Relaxed structures: Sn(100) on BeAl2O4(100) (olivine structure)

The metal film is strained to fit the substrate, and the learned potential PET-MAD placed it. DFT then relaxed the substrate's upper half and the film's two nearest planes, with the rest of the film rigid.

The strained film alone (32 Sn atoms), relaxed in r2SCAN+rVV10:
32
Lattice="-5.464 0 0 0 -13.2464 0 0 0 30.458" pbc="T T F"
Sn -2.819 -12.149 15.987
Sn -2.82 -8.878 15.955
Sn -2.851 -5.534 15.983
Sn -2.803 -2.228 15.982
Sn -0.073 -0.554 16.045
Sn -0.102 -10.499 16.057
Sn -0.096 -7.193 16.05
Sn -0.115 -3.842 16.057
Sn -2.823 -8.895 18.941
Sn -2.822 -12.206 18.956
Sn -0.091 -10.39 19.003
Sn -0.1 -7.086 19
Sn -2.832 -5.581 18.953
Sn -0.101 -3.772 19.001
Sn -2.835 -2.263 18.953
Sn -0.088 -0.461 19.001
Sn -2.827 -11.752 21.95
Sn -0.095 -10.924 21.95
Sn -2.827 -8.441 21.95
Sn -0.095 -7.613 21.95
Sn -2.827 -5.129 21.95
Sn -0.095 -4.301 21.95
Sn -2.827 -1.818 21.95
Sn -0.095 -0.99 21.95
Sn -2.827 -12.58 24.883
Sn -0.095 -10.097 24.883
Sn -2.827 -9.269 24.883
Sn -0.095 -6.785 24.883
Sn -2.827 -5.957 24.883
Sn -0.095 -3.473 24.883
Sn -2.827 -2.645 24.883
Sn -0.095 -0.162 24.883

The substrate's slab alone (24 Al, 12 Be and 48 O atoms), relaxed in r2SCAN+rVV10:
84
Lattice="-5.464 0 0 0 -13.2464 0 0 0 30.458" pbc="T T F"
O -2.651 -9.916 5.5
O -0.084 -9.916 5.5
Al -4.099 -9.101 5.519
O -2.651 -5.5 5.5
O -0.084 -5.501 5.5
Al -4.099 -4.686 5.519
O -2.651 -1.085 5.5
O -0.084 -1.085 5.5
Al -4.099 -0.271 5.519
Be -1.367 -9.162 6.069
Be -1.367 -4.747 6.069
Be -1.367 -0.331 6.069
O -1.367 -12.077 6.333
O -1.367 -7.661 6.333
O -1.367 -3.246 6.333
O -4.099 -12.097 6.449
O -4.099 -7.681 6.449
O -4.099 -3.266 6.449
Al -2.664 -11.068 7.04
Al -0.07 -11.068 7.04
Al -2.664 -6.652 7.04
Al -0.07 -6.652 7.04
Al -2.664 -2.237 7.04
Al -0.07 -2.237 7.04
O -1.367 -9.924 7.7
O -1.367 -5.509 7.7
O -1.367 -1.093 7.7
O -4.099 -10.069 7.851
O -4.099 -5.653 7.851
O -4.099 -1.238 7.851
Be -4.099 -12.945 8.078
Be -4.099 -8.529 8.078
Be -4.099 -4.114 8.078
O -5.369 -12.158 8.639
O -2.829 -12.158 8.64
O -5.369 -7.742 8.639
O -2.829 -7.742 8.64
O -5.369 -3.327 8.639
O -2.829 -3.327 8.64
Al -1.366 -13.223 9.202
Al -1.366 -8.807 9.202
Al -1.366 -4.392 9.202
Al -4.099 -11.02 9.655
Al -4.099 -6.605 9.655
Al -4.099 -2.189 9.655
O -2.637 -9.952 10.2
O -0.097 -9.952 10.2
O -2.637 -5.536 10.2
O -0.097 -5.537 10.2
O -2.637 -1.121 10.2
O -0.097 -1.121 10.2
Be -1.367 -10.739 10.757
Be -1.367 -6.324 10.757
Be -1.367 -1.909 10.757
O -1.367 -12.278 10.988
O -1.367 -7.863 10.988
O -1.367 -3.447 10.988
O -4.099 -12.137 11.142
O -4.099 -7.722 11.142
O -4.099 -3.306 11.142
Al -5.397 -8.864 11.8
Al -2.801 -8.864 11.8
Al -5.397 -4.448 11.8
Al -2.801 -4.448 11.8
Al -5.397 -0.033 11.8
Al -2.801 -0.033 11.8
O -1.367 -9.891 12.392
O -1.367 -5.476 12.392
O -1.367 -1.06 12.392
O -4.099 -9.873 12.506
O -4.099 -5.458 12.506
O -4.099 -1.042 12.506
Be -4.099 -11.373 12.776
Be -4.099 -6.958 12.776
Be -4.099 -2.542 12.776
O -5.383 -12.127 13.341
O -2.815 -12.127 13.341
Al -1.367 -11.313 13.319
O -5.383 -7.712 13.341
O -2.815 -7.712 13.341
Al -1.367 -6.898 13.319
O -5.383 -3.297 13.341
O -2.815 -3.297 13.341
Al -1.367 -2.482 13.319

The strained film alone (32 Sn atoms), relaxed in r2SCAN+rVV10:
32
Lattice="-5.464 0 0 0 -13.2464 0 0 0 30.458" pbc="T T F"
Sn -2.97 -11.899 15.496
Sn -0.238 -10.377 15.496
Sn -2.97 -8.588 15.496
Sn -0.238 -7.065 15.496
Sn -2.97 -5.276 15.496
Sn -0.238 -3.754 15.496
Sn -2.97 -1.965 15.496
Sn -0.238 -0.442 15.496
Sn -2.972 -12.112 18.48
Sn -0.24 -10.172 18.482
Sn -2.972 -8.8 18.48
Sn -0.24 -6.86 18.482
Sn -2.972 -5.489 18.48
Sn -0.24 -3.549 18.482
Sn -2.972 -2.177 18.48
Sn -0.24 -0.237 18.482
Sn -2.97 -11.559 21.453
Sn -0.238 -10.731 21.453
Sn -2.97 -8.247 21.453
Sn -0.238 -7.419 21.453
Sn -2.97 -4.935 21.453
Sn -0.238 -4.107 21.453
Sn -2.97 -1.624 21.453
Sn -0.238 -0.796 21.453
Sn -0.238 -13.214 24.387
Sn -2.97 -12.386 24.387
Sn -0.238 -9.903 24.387
Sn -2.97 -9.075 24.387
Sn -0.238 -6.591 24.387
Sn -2.97 -5.763 24.387
Sn -0.238 -3.279 24.387
Sn -2.97 -2.452 24.387
